Relaxed structures from a DFT study of B2H6 adsorbed on Ir(111), with a quarter layer of O in fcc hollows (2×2)

They can include metastable forms and reference structures, such as a clean host or a free molecule. Learned potentials proposed many of the starting structures, and made any amorphous part.

A slab (B2H6Ir64O4), relaxed in r2SCAN+rVV10 with the first 32 atoms held:
76
Lattice="10.8437 0 0 -5.4218 9.3909 0 0 0 29" pbc="T T F"
Ir 0 1.565 5
Ir 2.711 1.565 5
Ir 5.422 1.565 5
Ir 8.133 1.565 5
Ir -1.355 3.913 5
Ir 1.355 3.913 5
Ir 4.066 3.913 5
Ir 6.777 3.913 5
Ir -2.711 6.261 5
Ir 0 6.261 5
Ir 2.711 6.261 5
Ir 5.422 6.261 5
Ir -4.066 8.608 5
Ir -1.355 8.608 5
Ir 1.355 8.608 5
Ir 4.066 8.608 5
Ir 1.355 0.783 7.213
Ir 4.066 0.783 7.213
Ir 6.777 0.783 7.213
Ir 9.488 0.783 7.213
Ir 0 3.13 7.213
Ir 2.711 3.13 7.213
Ir 5.422 3.13 7.213
Ir 8.133 3.13 7.213
Ir -1.355 5.478 7.213
Ir 1.355 5.478 7.213
Ir 4.066 5.478 7.213
Ir 6.777 5.478 7.213
Ir -2.711 7.826 7.213
Ir 0 7.826 7.213
Ir 2.711 7.826 7.213
Ir 5.422 7.826 7.213
Ir 1.36 2.344 9.394
Ir 4.074 2.346 9.382
Ir 6.78 2.335 9.412
Ir 9.487 2.345 9.383
Ir -2.703 4.689 9.376
Ir 0.002 4.695 9.384
Ir 2.716 4.697 9.384
Ir 5.423 4.691 9.379
Ir -4.065 7.045 9.379
Ir -1.346 7.044 9.396
Ir 4.062 7.044 9.398
Ir 1.358 7.057 9.396
Ir -2.704 9.382 9.383
Ir 0.01 9.385 9.39
Ir 2.704 9.383 9.396
Ir 5.424 9.383 9.378
Ir 0.064 1.593 11.628
Ir 2.65 1.595 11.63
Ir 5.441 1.635 11.646
Ir 8.119 1.625 11.639
Ir 1.357 3.828 11.627
Ir -1.35 3.913 11.561
Ir 4.067 3.916 11.558
Ir 6.779 3.886 11.618
Ir -2.661 6.283 11.626
Ir -0.06 6.286 11.614
Ir 2.773 6.291 11.63
Ir 5.375 6.289 11.632
Ir -1.368 8.538 11.626
Ir 4.082 8.548 11.623
Ir -4.063 8.604 11.554
Ir 1.356 8.572 11.754
H 6.765 0.736 12.646
O 4.025 0.772 12.849
O 9.535 0.779 12.849
O 1.355 5.442 12.824
O 6.782 5.492 12.857
B 1.452 8.372 13.864
H 1.191 7.153 14.324
H 2.442 8.775 14.396
H 0.397 8.947 14.461
H -0.811 7.327 14.56
B 0.226 7.757 14.961
H 0.5 7.784 16.119

A slab (B2H6Ir64O4), relaxed in r2SCAN+rVV10 with the first 32 atoms held:
76
Lattice="10.8437 0 0 -5.4218 9.3909 0 0 0 29" pbc="T T F"
Ir 0 1.565 5
Ir 2.711 1.565 5
Ir 5.422 1.565 5
Ir 8.133 1.565 5
Ir -1.355 3.913 5
Ir 1.355 3.913 5
Ir 4.066 3.913 5
Ir 6.777 3.913 5
Ir -2.711 6.261 5
Ir 0 6.261 5
Ir 2.711 6.261 5
Ir 5.422 6.261 5
Ir -4.066 8.608 5
Ir -1.355 8.608 5
Ir 1.355 8.608 5
Ir 4.066 8.608 5
Ir 1.355 0.783 7.213
Ir 4.066 0.783 7.213
Ir 6.777 0.783 7.213
Ir 9.488 0.783 7.213
Ir 0 3.13 7.213
Ir 2.711 3.13 7.213
Ir 5.422 3.13 7.213
Ir 8.133 3.13 7.213
Ir -1.355 5.478 7.213
Ir 1.355 5.478 7.213
Ir 4.066 5.478 7.213
Ir 6.777 5.478 7.213
Ir -2.711 7.826 7.213
Ir 0 7.826 7.213
Ir 2.711 7.826 7.213
Ir 5.422 7.826 7.213
Ir 1.359 2.345 9.394
Ir 4.075 2.345 9.386
Ir 6.781 2.339 9.396
Ir 9.487 2.348 9.382
Ir -2.704 4.691 9.376
Ir -0.001 4.696 9.382
Ir 2.715 4.698 9.378
Ir 5.419 4.693 9.378
Ir -4.065 7.046 9.379
Ir -1.346 7.045 9.397
Ir 4.061 7.047 9.41
Ir 1.359 7.052 9.397
Ir -2.705 9.385 9.386
Ir 0.015 9.382 9.39
Ir 2.705 9.384 9.395
Ir 5.422 9.385 9.38
Ir 0.056 1.602 11.629
Ir 2.637 1.606 11.626
Ir 5.476 1.609 11.619
Ir 8.082 1.608 11.622
Ir 1.351 3.842 11.629
Ir -1.357 3.912 11.557
Ir 4.067 3.91 11.557
Ir 6.776 3.861 11.625
Ir 2.771 6.244 11.641
Ir -2.666 6.286 11.628
Ir -0.065 6.28 11.624
Ir 5.397 6.273 11.62
Ir -1.363 8.535 11.632
Ir -4.063 8.607 11.557
Ir 4.111 8.563 11.644
Ir 1.325 8.628 11.756
H 2.675 7.852 12.649
O 4.035 0.799 12.822
O 1.327 5.44 12.845
O 9.503 0.825 12.853
O 6.789 5.47 12.86
B 1.094 8.649 13.864
H 5.606 0.11 14.326
H 0.922 7.592 14.393
H 2.129 9.253 14.464
H 6.79 1.734 14.563
B 6.622 0.624 14.963
H 6.503 0.375 16.121

A slab (B2H6Ir64O4), relaxed in r2SCAN+rVV10 with the first 32 atoms held:
76
Lattice="10.8437 0 0 -5.4218 9.3909 0 0 0 29" pbc="T T F"
Ir 0 1.565 5
Ir 2.711 1.565 5
Ir 5.422 1.565 5
Ir 8.133 1.565 5
Ir -1.355 3.913 5
Ir 1.355 3.913 5
Ir 4.066 3.913 5
Ir 6.777 3.913 5
Ir -2.711 6.261 5
Ir 0 6.261 5
Ir 2.711 6.261 5
Ir 5.422 6.261 5
Ir -4.066 8.608 5
Ir -1.355 8.608 5
Ir 1.355 8.608 5
Ir 4.066 8.608 5
Ir 1.355 0.783 7.213
Ir 4.066 0.783 7.213
Ir 6.777 0.783 7.213
Ir 9.488 0.783 7.213
Ir 0 3.13 7.213
Ir 2.711 3.13 7.213
Ir 5.422 3.13 7.213
Ir 8.133 3.13 7.213
Ir -1.355 5.478 7.213
Ir 1.355 5.478 7.213
Ir 4.066 5.478 7.213
Ir 6.777 5.478 7.213
Ir -2.711 7.826 7.213
Ir 0 7.826 7.213
Ir 2.711 7.826 7.213
Ir 5.422 7.826 7.213
Ir 1.361 2.343 9.394
Ir 4.075 2.346 9.383
Ir 6.78 2.335 9.412
Ir 9.487 2.345 9.383
Ir -2.703 4.688 9.376
Ir 0.002 4.694 9.384
Ir 2.716 4.697 9.384
Ir 5.423 4.691 9.379
Ir -4.064 7.044 9.379
Ir -1.346 7.044 9.396
Ir 4.062 7.044 9.398
Ir 1.358 7.057 9.396
Ir -2.704 9.382 9.384
Ir 0.011 9.384 9.39
Ir 2.705 9.383 9.396
Ir 5.425 9.383 9.378
Ir 0.064 1.592 11.628
Ir 2.651 1.595 11.63
Ir 5.44 1.634 11.646
Ir 8.118 1.625 11.64
Ir 1.357 3.828 11.627
Ir -1.35 3.912 11.561
Ir 4.067 3.916 11.558
Ir 6.779 3.885 11.618
Ir -2.661 6.283 11.626
Ir -0.06 6.285 11.614
Ir 2.773 6.29 11.63
Ir 5.375 6.289 11.632
Ir -1.368 8.537 11.626
Ir 4.082 8.547 11.623
Ir -4.063 8.603 11.554
Ir 1.356 8.572 11.754
H 6.767 0.736 12.646
O 4.025 0.771 12.85
O 9.535 0.779 12.849
O 1.355 5.441 12.824
O 6.782 5.491 12.857
B 1.457 8.37 13.864
H 1.186 7.152 14.321
H 2.453 8.759 14.394
H 0.41 8.953 14.465
H -0.816 7.344 14.561
B 0.226 7.762 14.961
H 0.503 7.78 16.119

A slab (B2H6Ir64O4), relaxed in r2SCAN+rVV10 with the first 32 atoms held:
76
Lattice="10.8437 0 0 -5.4218 9.3909 0 0 0 29" pbc="T T F"
Ir 0 1.565 5
Ir 2.711 1.565 5
Ir 5.422 1.565 5
Ir 8.133 1.565 5
Ir -1.355 3.913 5
Ir 1.355 3.913 5
Ir 4.066 3.913 5
Ir 6.777 3.913 5
Ir -2.711 6.261 5
Ir 0 6.261 5
Ir 2.711 6.261 5
Ir 5.422 6.261 5
Ir -4.066 8.608 5
Ir -1.355 8.608 5
Ir 1.355 8.608 5
Ir 4.066 8.608 5
Ir 1.355 0.783 7.213
Ir 4.066 0.783 7.213
Ir 6.777 0.783 7.213
Ir 9.488 0.783 7.213
Ir 0 3.13 7.213
Ir 2.711 3.13 7.213
Ir 5.422 3.13 7.213
Ir 8.133 3.13 7.213
Ir -1.355 5.478 7.213
Ir 1.355 5.478 7.213
Ir 4.066 5.478 7.213
Ir 6.777 5.478 7.213
Ir -2.711 7.826 7.213
Ir 0 7.826 7.213
Ir 2.711 7.826 7.213
Ir 5.422 7.826 7.213
Ir 0.005 0.002 9.382
Ir 1.352 2.35 9.396
Ir 4.069 2.349 9.379
Ir 6.788 2.347 9.398
Ir -1.353 2.361 9.396
Ir -2.699 4.689 9.392
Ir -0.005 4.687 9.394
Ir 2.713 4.687 9.378
Ir 5.428 4.687 9.383
Ir -4.058 7.041 9.382
Ir -1.352 7.03 9.412
Ir 1.354 7.041 9.383
Ir 4.07 7.039 9.393
Ir -2.71 9.386 9.379
Ir 0.007 9.384 9.377
Ir 2.713 9.389 9.385
Ir 0.059 1.59 11.616
Ir 2.662 1.592 11.629
Ir 5.469 1.59 11.629
Ir 8.069 1.595 11.627
Ir 6.76 3.842 11.627
Ir 1.366 3.852 11.623
Ir 4.065 3.909 11.554
Ir -2.695 6.33 11.643
Ir -0.017 6.32 11.642
Ir 2.771 6.288 11.628
Ir 5.357 6.291 11.629
Ir 4.065 8.524 11.627
Ir -4.068 8.611 11.558
Ir -1.357 8.581 11.618
Ir 1.358 8.609 11.56
Ir -1.353 3.877 11.755
H -1.348 5.43 12.646
O 9.485 0.747 12.825
O 6.732 5.471 12.841
O 4.068 0.795 12.857
O 1.399 5.472 12.856
B -1.46 3.668 13.865
H -1.167 2.455 14.323
H 8.378 4.033 14.393
H -0.428 4.271 14.472
H 0.831 2.688 14.559
B -0.218 3.083 14.962
H -0.494 3.094 16.119

A slab (B2H6Ir64O4), relaxed in r2SCAN+rVV10 with the first 32 atoms held:
76
Lattice="10.8437 0 0 -5.4218 9.3909 0 0 0 29" pbc="T T F"
Ir 0 1.565 5
Ir 2.711 1.565 5
Ir 5.422 1.565 5
Ir 8.133 1.565 5
Ir -1.355 3.913 5
Ir 1.355 3.913 5
Ir 4.066 3.913 5
Ir 6.777 3.913 5
Ir -2.711 6.261 5
Ir 0 6.261 5
Ir 2.711 6.261 5
Ir 5.422 6.261 5
Ir -4.066 8.608 5
Ir -1.355 8.608 5
Ir 1.355 8.608 5
Ir 4.066 8.608 5
Ir 1.355 0.783 7.213
Ir 4.066 0.783 7.213
Ir 6.777 0.783 7.213
Ir 9.488 0.783 7.213
Ir 0 3.13 7.213
Ir 2.711 3.13 7.213
Ir 5.422 3.13 7.213
Ir 8.133 3.13 7.213
Ir -1.355 5.478 7.213
Ir 1.355 5.478 7.213
Ir 4.066 5.478 7.213
Ir 6.777 5.478 7.213
Ir -2.711 7.826 7.213
Ir 0 7.826 7.213
Ir 2.711 7.826 7.213
Ir 5.422 7.826 7.213
Ir 0.01 0.008 9.379
Ir 2.716 0.003 9.386
Ir 8.134 0.002 9.38
Ir 1.358 2.334 9.406
Ir -1.344 2.355 9.39
Ir 4.066 2.352 9.386
Ir 6.785 2.351 9.399
Ir -2.696 4.695 9.388
Ir 0.005 4.682 9.428
Ir 2.703 4.686 9.389
Ir 5.421 4.687 9.389
Ir -4.048 7.043 9.383
Ir -1.344 7.032 9.438
Ir 1.341 7.033 9.406
Ir 4.076 7.047 9.399
Ir 0.006 9.387 9.379
Ir 2.759 6.293 11.537
Ir 0.009 1.562 11.601
Ir 5.471 1.591 11.633
Ir 8.07 1.591 11.635
Ir -1.374 3.916 11.611
Ir 6.756 3.859 11.626
Ir 4.054 3.951 11.556
Ir -2.694 6.307 11.621
Ir 0.007 6.277 11.602
Ir 5.386 6.302 11.631
Ir -4.066 8.613 11.563
Ir -1.363 8.595 11.615
Ir 1.363 8.596 11.553
Ir 4.082 8.573 11.626
Ir 2.657 1.579 11.669
Ir 1.354 3.956 11.73
H 2.113 2.842 12.832
O 4.112 0.78 12.882
O 9.453 0.782 12.876
O 6.765 5.473 12.862
H -1.538 3.91 13.188
B 0.957 4.896 13.65
O 0.28 6.058 13.594
H 2.126 4.97 14.416
H 0.421 3.947 14.521
H 2.1 3.159 15.183
B 1.486 4.179 15.192
H 1.19 4.776 16.178

A slab (B2H6Ir64O4), relaxed in r2SCAN+rVV10 with the first 32 atoms held:
76
Lattice="10.8437 0 0 -5.4218 9.3909 0 0 0 29" pbc="T T F"
Ir 0 1.565 5
Ir 2.711 1.565 5
Ir 5.422 1.565 5
Ir 8.133 1.565 5
Ir -1.355 3.913 5
Ir 1.355 3.913 5
Ir 4.066 3.913 5
Ir 6.777 3.913 5
Ir -2.711 6.261 5
Ir 0 6.261 5
Ir 2.711 6.261 5
Ir 5.422 6.261 5
Ir -4.066 8.608 5
Ir -1.355 8.608 5
Ir 1.355 8.608 5
Ir 4.066 8.608 5
Ir 1.355 0.783 7.213
Ir 4.066 0.783 7.213
Ir 6.777 0.783 7.213
Ir 9.488 0.783 7.213
Ir 0 3.13 7.213
Ir 2.711 3.13 7.213
Ir 5.422 3.13 7.213
Ir 8.133 3.13 7.213
Ir -1.355 5.478 7.213
Ir 1.355 5.478 7.213
Ir 4.066 5.478 7.213
Ir 6.777 5.478 7.213
Ir -2.711 7.826 7.213
Ir 0 7.826 7.213
Ir 2.711 7.826 7.213
Ir 5.422 7.826 7.213
Ir 0.004 0.003 9.378
Ir 8.132 0.001 9.382
Ir 6.786 2.35 9.398
Ir -1.352 2.357 9.397
Ir 1.35 2.351 9.41
Ir 4.067 2.35 9.379
Ir -2.696 4.687 9.389
Ir -0.006 4.689 9.395
Ir 2.711 4.69 9.38
Ir 5.427 4.689 9.386
Ir -4.058 7.041 9.386
Ir -1.351 7.034 9.396
Ir 1.354 7.043 9.382
Ir 4.07 7.041 9.394
Ir -2.714 9.389 9.379
Ir 0.007 9.387 9.376
Ir 0.06 1.548 11.642
Ir 2.687 1.578 11.62
Ir 5.467 1.59 11.628
Ir 8.067 1.585 11.624
Ir 6.77 3.84 11.633
Ir 1.4 3.868 11.644
Ir 4.069 3.912 11.557
Ir -2.656 6.304 11.618
Ir -0.051 6.303 11.622
Ir 2.767 6.297 11.629
Ir 5.348 6.301 11.626
Ir 4.061 8.538 11.629
Ir -4.066 8.605 11.557
Ir -1.357 8.556 11.625
Ir 1.354 8.607 11.557
Ir -1.386 3.932 11.757
H -0.035 3.157 12.649
O 9.459 0.744 12.845
O 6.747 5.495 12.822
O 4.078 0.774 12.86
O 1.37 5.521 12.853
B -1.619 3.956 13.865
H -2.524 4.813 14.327
H 9.044 2.9 14.393
H -0.58 4.551 14.467
H -1.327 6.431 14.559
B -1.504 5.323 14.962
H -1.626 5.078 16.12

A slab (B2H6Ir64O4), relaxed in r2SCAN+rVV10 with the first 32 atoms held:
76
Lattice="10.8437 0 0 -5.4218 9.3909 0 0 0 29" pbc="T T F"
Ir 0 1.565 5
Ir 2.711 1.565 5
Ir 5.422 1.565 5
Ir 8.133 1.565 5
Ir -1.355 3.913 5
Ir 1.355 3.913 5
Ir 4.066 3.913 5
Ir 6.777 3.913 5
Ir -2.711 6.261 5
Ir 0 6.261 5
Ir 2.711 6.261 5
Ir 5.422 6.261 5
Ir -4.066 8.608 5
Ir -1.355 8.608 5
Ir 1.355 8.608 5
Ir 4.066 8.608 5
Ir 1.355 0.783 7.213
Ir 4.066 0.783 7.213
Ir 6.777 0.783 7.213
Ir 9.488 0.783 7.213
Ir 0 3.13 7.213
Ir 2.711 3.13 7.213
Ir 5.422 3.13 7.213
Ir 8.133 3.13 7.213
Ir -1.355 5.478 7.213
Ir 1.355 5.478 7.213
Ir 4.066 5.478 7.213
Ir 6.777 5.478 7.213
Ir -2.711 7.826 7.213
Ir 0 7.826 7.213
Ir 2.711 7.826 7.213
Ir 5.422 7.826 7.213
Ir -1.353 2.346 9.384
Ir 1.362 2.345 9.394
Ir 4.078 2.346 9.384
Ir 6.782 2.339 9.396
Ir -2.7 4.692 9.376
Ir 0.002 4.697 9.382
Ir 2.72 4.697 9.378
Ir 5.422 4.693 9.379
Ir -4.061 7.045 9.379
Ir -1.343 7.047 9.412
Ir 4.064 7.046 9.398
Ir 1.36 7.053 9.396
Ir -2.705 9.384 9.383
Ir 0.011 9.385 9.39
Ir 2.701 9.382 9.396
Ir 5.423 9.385 9.384
Ir 0.075 1.606 11.627
Ir 2.656 1.603 11.63
Ir 5.477 1.611 11.626
Ir 8.081 1.604 11.614
Ir 1.364 3.844 11.628
Ir -1.352 3.908 11.561
Ir 4.072 3.912 11.554
Ir 6.783 3.858 11.626
Ir -0.058 6.243 11.639
Ir -2.686 6.273 11.618
Ir 2.772 6.277 11.623
Ir 5.374 6.287 11.632
Ir 4.072 8.539 11.63
Ir -4.069 8.606 11.558
Ir -1.406 8.557 11.645
Ir 1.387 8.626 11.753
H 0.034 7.856 12.645
O 4.055 0.824 12.85
O 9.52 0.801 12.824
O 1.382 5.439 12.849
O 6.768 5.467 12.857
B 1.604 8.644 13.865
H 7.955 0.084 14.323
H 1.744 7.585 14.397
H 0.582 9.276 14.46
H 6.811 1.738 14.555
B 6.952 0.625 14.959
H 7.065 0.377 16.117

A slab (B2H6Ir64O4), relaxed in r2SCAN+rVV10 with the first 32 atoms held:
76
Lattice="10.8437 0 0 -5.4218 9.3909 0 0 0 29" pbc="T T F"
Ir 0 1.565 5
Ir 2.711 1.565 5
Ir 5.422 1.565 5
Ir 8.133 1.565 5
Ir -1.355 3.913 5
Ir 1.355 3.913 5
Ir 4.066 3.913 5
Ir 6.777 3.913 5
Ir -2.711 6.261 5
Ir 0 6.261 5
Ir 2.711 6.261 5
Ir 5.422 6.261 5
Ir -4.066 8.608 5
Ir -1.355 8.608 5
Ir 1.355 8.608 5
Ir 4.066 8.608 5
Ir 1.355 0.783 7.213
Ir 4.066 0.783 7.213
Ir 6.777 0.783 7.213
Ir 9.488 0.783 7.213
Ir 0 3.13 7.213
Ir 2.711 3.13 7.213
Ir 5.422 3.13 7.213
Ir 8.133 3.13 7.213
Ir -1.355 5.478 7.213
Ir 1.355 5.478 7.213
Ir 4.066 5.478 7.213
Ir 6.777 5.478 7.213
Ir -2.711 7.826 7.213
Ir 0 7.826 7.213
Ir 2.711 7.826 7.213
Ir 5.422 7.826 7.213
Ir -1.351 2.349 9.383
Ir 1.359 2.345 9.397
Ir 4.07 2.349 9.383
Ir 6.781 2.345 9.397
Ir -2.703 4.691 9.38
Ir 0.001 4.691 9.383
Ir 2.719 4.691 9.38
Ir 5.423 4.691 9.383
Ir -4.062 7.044 9.383
Ir -1.352 7.041 9.396
Ir 1.36 7.045 9.384
Ir 4.07 7.041 9.396
Ir -5.414 9.386 9.38
Ir -2.71 9.386 9.383
Ir 0.008 9.387 9.379
Ir 2.712 9.387 9.383
Ir 0.061 1.6 11.633
Ir 2.647 1.601 11.635
Ir 5.482 1.603 11.632
Ir 8.069 1.605 11.634
Ir 1.355 3.841 11.634
Ir 6.777 3.845 11.633
Ir -1.354 3.912 11.56
Ir 4.067 3.912 11.56
Ir -2.65 6.295 11.633
Ir -0.066 6.296 11.634
Ir 2.773 6.295 11.633
Ir 5.358 6.296 11.635
Ir -1.356 8.537 11.631
Ir 4.067 8.537 11.631
Ir -4.065 8.607 11.56
Ir 1.357 8.607 11.565
O 4.066 0.781 12.824
O 9.489 0.781 12.824
O 1.355 5.478 12.822
O 6.777 5.478 12.827
H 1.533 9.253 14.088
H 0.484 7.643 14.786
H 2.558 7.706 14.936
B 1.498 8.247 14.939
B 6.842 0.599 15.184
H 5.776 1.125 15.173
H 7.853 1.207 15.33
H 1.395 8.98 16.029

A slab (B2H6Ir64O4), relaxed in r2SCAN+rVV10 with the first 32 atoms held:
76
Lattice="10.8437 0 0 -5.4218 9.3909 0 0 0 29" pbc="T T F"
Ir 0 1.565 5
Ir 2.711 1.565 5
Ir 5.422 1.565 5
Ir 8.133 1.565 5
Ir -1.355 3.913 5
Ir 1.355 3.913 5
Ir 4.066 3.913 5
Ir 6.777 3.913 5
Ir -2.711 6.261 5
Ir 0 6.261 5
Ir 2.711 6.261 5
Ir 5.422 6.261 5
Ir -4.066 8.608 5
Ir -1.355 8.608 5
Ir 1.355 8.608 5
Ir 4.066 8.608 5
Ir 1.355 0.783 7.213
Ir 4.066 0.783 7.213
Ir 6.777 0.783 7.213
Ir 9.488 0.783 7.213
Ir 0 3.13 7.213
Ir 2.711 3.13 7.213
Ir 5.422 3.13 7.213
Ir 8.133 3.13 7.213
Ir -1.355 5.478 7.213
Ir 1.355 5.478 7.213
Ir 4.066 5.478 7.213
Ir 6.777 5.478 7.213
Ir -2.711 7.826 7.213
Ir 0 7.826 7.213
Ir 2.711 7.826 7.213
Ir 5.422 7.826 7.213
Ir -1.347 2.346 9.383
Ir 1.358 2.335 9.412
Ir 4.066 2.345 9.382
Ir 6.782 2.344 9.394
Ir -2.705 4.697 9.384
Ir 0.001 4.691 9.38
Ir 2.718 4.688 9.376
Ir 5.424 4.695 9.384
Ir -1.36 7.044 9.398
Ir 1.357 7.045 9.379
Ir 4.076 7.044 9.396
Ir -4.064 7.057 9.396
Ir -5.411 9.384 9.39
Ir -2.717 9.383 9.396
Ir 0.002 9.383 9.378
Ir 2.717 9.382 9.383
Ir 0.018 1.635 11.645
Ir 2.696 1.625 11.64
Ir 5.485 1.592 11.628
Ir 8.072 1.595 11.63
Ir 6.779 3.828 11.627
Ir -1.355 3.917 11.558
Ir 1.357 3.886 11.618
Ir 4.071 3.913 11.561
Ir -2.649 6.291 11.63
Ir -0.047 6.289 11.632
Ir 2.761 6.284 11.626
Ir 5.361 6.286 11.614
Ir -1.34 8.548 11.623
Ir 4.054 8.538 11.626
Ir 1.358 8.604 11.554
Ir -4.067 8.572 11.754
H 1.347 0.738 12.645
O 4.113 0.779 12.849
O 9.446 0.772 12.85
O 6.777 5.441 12.824
O 1.36 5.492 12.857
B -3.973 8.375 13.865
H 6.615 7.154 14.323
H -2.984 8.78 14.397
H -5.028 8.945 14.463
H 4.612 7.32 14.557
B 5.646 7.754 14.96
H 5.918 7.78 16.118

A slab (B2H6Ir64O4), relaxed in rev-vdW-DF2 with the first 32 atoms held:
76
Lattice="10.9141 0 0 -5.4571 9.4519 0 0 0 29.1885" pbc="T T F"
Ir 0 1.575 5.033
Ir 2.729 1.575 5.033
Ir 5.457 1.575 5.033
Ir 8.186 1.575 5.033
Ir -1.364 3.938 5.033
Ir 1.364 3.938 5.033
Ir 4.092 3.938 5.033
Ir 6.821 3.938 5.033
Ir -2.729 6.302 5.033
Ir 0 6.302 5.033
Ir 2.729 6.302 5.033
Ir 5.457 6.302 5.033
Ir -4.092 8.664 5.033
Ir -1.364 8.664 5.033
Ir 1.364 8.664 5.033
Ir 4.092 8.664 5.033
Ir 1.364 0.788 7.26
Ir 4.092 0.788 7.26
Ir 6.821 0.788 7.26
Ir 9.55 0.788 7.26
Ir 0 3.15 7.26
Ir 2.729 3.15 7.26
Ir 5.457 3.15 7.26
Ir 8.186 3.15 7.26
Ir -1.364 5.514 7.26
Ir 1.364 5.514 7.26
Ir 4.092 5.514 7.26
Ir 6.821 5.514 7.26
Ir -2.729 7.877 7.26
Ir 0 7.877 7.26
Ir 2.729 7.877 7.26
Ir 5.457 7.877 7.26
Ir 4.1 2.363 9.445
Ir 9.55 2.361 9.441
Ir -2.722 4.722 9.438
Ir -0.001 4.725 9.442
Ir 2.734 4.726 9.44
Ir 5.457 4.724 9.442
Ir -4.091 7.088 9.442
Ir -2.726 9.446 9.444
Ir 5.457 9.446 9.442
Ir 0.002 9.45 9.443
Ir 1.367 2.36 9.461
Ir 6.824 2.354 9.464
Ir -1.356 7.09 9.465
Ir 1.367 7.1 9.462
Ir 4.091 7.091 9.464
Ir 2.71 9.439 9.474
Ir -1.362 3.934 11.634
Ir 4.097 3.935 11.63
Ir -4.091 8.661 11.629
Ir 0.064 1.609 11.699
Ir 2.672 1.609 11.705
Ir 5.507 1.621 11.697
Ir 8.143 1.614 11.686
Ir 1.368 3.872 11.703
Ir 6.825 3.886 11.701
Ir -2.688 6.319 11.7
Ir -0.06 6.309 11.694
Ir 2.783 6.312 11.69
Ir 5.41 6.325 11.706
Ir -1.394 8.597 11.698
Ir 4.105 8.605 11.698
Ir 1.371 8.659 11.832
O 4.084 0.798 12.924
O 9.576 0.804 12.927
O 1.361 5.493 12.926
O 6.82 5.51 12.941
H 0.567 8.634 13.263
B 1.765 8.549 14.066
H 8.12 0.03 14.299
H 2.127 7.478 14.443
H 6.837 1.509 14.886
H 0.887 8.97 15.005
B 7.257 0.44 15.214
H 7.735 0.223 16.287

A slab (B2H6Ir64O4), relaxed in vdW-DF2 with the first 32 atoms held:
76
Lattice="11.2731 0 0 -5.6365 9.7628 0 0 0 30.1484" pbc="T T F"
Ir 0 1.627 5.198
Ir 2.818 1.627 5.198
Ir 5.637 1.627 5.198
Ir 8.455 1.627 5.198
Ir -1.409 4.068 5.198
Ir 1.409 4.068 5.198
Ir 4.227 4.068 5.198
Ir 7.045 4.068 5.198
Ir -2.818 6.509 5.198
Ir 0 6.509 5.198
Ir 2.818 6.509 5.198
Ir 5.637 6.509 5.198
Ir -4.227 8.949 5.198
Ir -1.409 8.949 5.198
Ir 1.409 8.949 5.198
Ir 4.227 8.949 5.198
Ir 1.409 0.814 7.499
Ir 4.227 0.814 7.499
Ir 7.045 0.814 7.499
Ir 9.864 0.814 7.499
Ir 0 3.254 7.499
Ir 2.818 3.254 7.499
Ir 5.637 3.254 7.499
Ir 8.455 3.254 7.499
Ir -1.409 5.695 7.499
Ir 1.409 5.695 7.499
Ir 4.227 5.695 7.499
Ir 7.045 5.695 7.499
Ir -2.818 8.136 7.499
Ir 0 8.136 7.499
Ir 2.818 8.136 7.499
Ir 5.637 8.136 7.499
Ir -1.407 2.441 9.746
Ir 4.229 2.441 9.746
Ir -2.811 4.877 9.741
Ir 0.001 4.879 9.746
Ir 2.826 4.877 9.741
Ir 5.637 4.879 9.746
Ir -4.225 7.323 9.746
Ir 1.411 7.322 9.745
Ir -5.629 9.758 9.741
Ir -2.818 9.761 9.746
Ir 0.007 9.759 9.74
Ir 2.819 9.761 9.745
Ir 1.409 2.441 9.77
Ir 7.046 2.441 9.769
Ir -1.409 7.322 9.769
Ir 4.227 7.322 9.769
Ir -1.407 4.066 12.005
Ir 4.229 4.066 12.005
Ir -4.225 8.948 12.005
Ir 1.411 8.948 12.002
Ir 0.094 1.682 12.112
Ir 2.716 1.686 12.114
Ir 5.73 1.683 12.11
Ir 8.352 1.687 12.112
Ir 1.409 3.959 12.112
Ir 7.045 3.96 12.112
Ir -2.725 6.563 12.111
Ir -0.104 6.567 12.112
Ir 2.913 6.563 12.11
Ir 5.534 6.568 12.113
Ir -1.411 8.84 12.11
Ir 4.227 8.84 12.111
O 4.226 0.814 13.24
O 9.861 0.814 13.24
O 1.407 5.697 13.239
O 7.043 5.696 13.242
H 1.347 9.025 14.86
B 7.007 0.165 15.823
H 5.979 0.75 15.822
H 8.049 0.724 15.797
H 2.377 7.562 15.834
B 1.349 8.149 15.845
H 0.308 7.587 15.859
H 1.372 9.049 16.805
